Relaxed crystal structures

CsC4 (R-3m), relaxed in r2SCAN+rVV10:
{"group": "R-3m", "cell": {"a": 4.95, "c": 32.001}, "sites": [["Cs", "6c", 0, 0, 0.0935], ["C", "18h", 0.1665, -0.1665, 0], ["C", "6c", 0, 0, 0.3333]]}

Cs (Im-3m), relaxed in r2SCAN+rVV10:
{"group": "Im-3m", "cell": {"a": 6.164}, "sites": [["Cs", "2a", 0, 0, 0]]}

Fr3C8 (R-3m), relaxed in r2SCAN+rVV10:
{"group": "R-3m", "cell": {"a": 4.949, "c": 47.071}, "sites": [["Fr", "6c", 0, 0, 0.0665], ["Fr", "3b", 0, 0, 0.5], ["C", "18h", 0.1665, -0.1665, 0], ["C", "6c", 0, 0, 0.3333]]}

Cs5C16 (R-3m), relaxed in r2SCAN+rVV10:
{"group": "R-3m", "cell": {"a": 4.951, "c": 78.742}, "sites": [["Cs", "3a", 0, 0, 0], ["Cs", "6c", 0, 0, 0.0761], ["Cs", "6c", 0, 0, 0.197], ["C", "18h", 0.1665, -0.1665, 0.0379], ["C", "18h", -0.1665, 0.1665, 0.0379], ["C", "6c", 0, 0, 0.3712], ["C", "6c", 0, 0, 0.2955]]}

Cs3BC7 (R-3m), relaxed in r2SCAN+rVV10:
{"group": "R-3m", "cell": {"a": 5.049, "c": 92.863}, "sites": [["Cs", "3a", 0, 0, 0], ["Cs", "3b", 0, 0, 0.5], ["Cs", "6c", 0, 0, 0.2818], ["Cs", "6c", 0, 0, 0.2182], ["C", "18h", 0.1626, -0.1626, 0.25], ["C", "18h", -0.165, 0.165, 0.25], ["B", "6c", 0, 0, 0.4167], ["C", "6c", 0, 0, 0.0833]]}
